Relaxed structures: In0.4375Ga0.5625As0.6875P0.3125/In0.375Al0.625P on GaAs(001)

Each layer is strained to the substrate's lattice, and an alloy is one quasirandom cell.

A superlattice of the two layers (Al15As15Ga13In20P33), relaxed in r2SCAN:
96
Lattice="7.9917 0 0 0 7.9917 0 0 0 34.4032" pbc="T T T"
Ga 0.021 4.004 0.676
Ga 3.992 4.011 0.704
Ga 4.018 7.967 0.696
In 7.975 7.965 0.69
P 2.003 3.937 2.04
P 6.007 4.01 1.965
P 5.894 7.979 2.109
As 2.097 0.081 2.197
Ga 2.053 2.112 3.568
In 5.95 2.054 3.569
In 2.011 5.908 3.614
In 5.978 5.94 3.573
As 0.11 2.095 5.058
P 3.892 2.123 5.058
As 4.006 5.898 5.226
As 7.98 5.898 5.205
In 3.952 0.1 6.595
Ga 3.966 3.915 6.591
Ga 0.037 3.956 6.644
In 0.047 0.037 6.653
As 5.972 3.887 7.982
As 2.032 3.989 8.102
As 5.979 0.097 8.196
As 2.02 7.977 8.317
Ga 2.017 2.046 9.594
Ga 5.977 2.062 9.578
In 5.932 5.922 9.619
Ga 2.066 5.928 9.651
As 7.988 2.121 10.948
As 4 2.025 11.021
As 0.099 5.865 11.081
P 3.899 5.965 11.151
Ga 3.99 7.989 12.434
In 7.984 0.047 12.484
Ga 3.966 3.992 12.483
Ga 0.04 3.936 12.556
P 5.868 0.02 13.845
P 5.969 3.97 13.764
P 2.038 3.866 13.895
As 2.108 0.131 13.981
In 2.035 5.929 15.347
In 5.939 5.966 15.295
In 5.899 2.025 15.39
Ga 2.093 2.073 15.464
As 0.073 2.098 16.855
As 7.967 5.899 16.873
P 3.916 2.019 17
As 4.005 5.988 17.001
Al 3.974 0.026 18.347
Al 3.984 3.979 18.36
Al 7.99 4.012 18.365
In 0.01 7.985 18.382
P 1.996 4.092 19.678
P 5.984 4.071 19.666
P 2.116 7.903 19.796
P 5.866 7.918 19.765
Al 2.031 5.962 21.149
Al 5.95 5.964 21.121
In 2.03 2.036 21.166
In 5.953 2.029 21.169
P 7.981 5.991 22.403
P 3.997 5.877 22.533
P 7.988 1.993 22.616
P 3.991 2.102 22.733
In 7.987 4.044 24.049
In 7.988 7.936 24.048
Al 3.995 4.033 24.053
In 3.994 7.942 24.053
P 2.105 4.014 25.484
P 5.882 4.013 25.486
P 1.993 7.983 25.597
P 5.993 7.984 25.6
Al 2.028 2.033 26.842
Al 5.962 2.033 26.843
Al 2.028 5.968 26.835
Al 5.962 5.967 26.836
P 7.991 2.113 28.119
P 0 5.876 28.065
P 3.996 1.994 28.23
P 3.995 6.001 28.176
Al 0.002 4.03 29.524
Al 3.995 4.032 29.508
Al 3.999 7.957 29.543
In 7.989 7.959 29.506
P 2.014 4.1 30.826
P 5.979 4.109 30.822
P 2.092 7.888 30.936
P 5.902 7.885 30.947
In 2.041 2.029 32.292
In 5.959 2.041 32.284
Al 2.028 5.96 32.309
Al 5.968 5.953 32.325
P 0.013 5.891 33.608
P 0.001 2.091 33.738
P 3.987 5.972 33.713
P 4.004 2.002 33.858
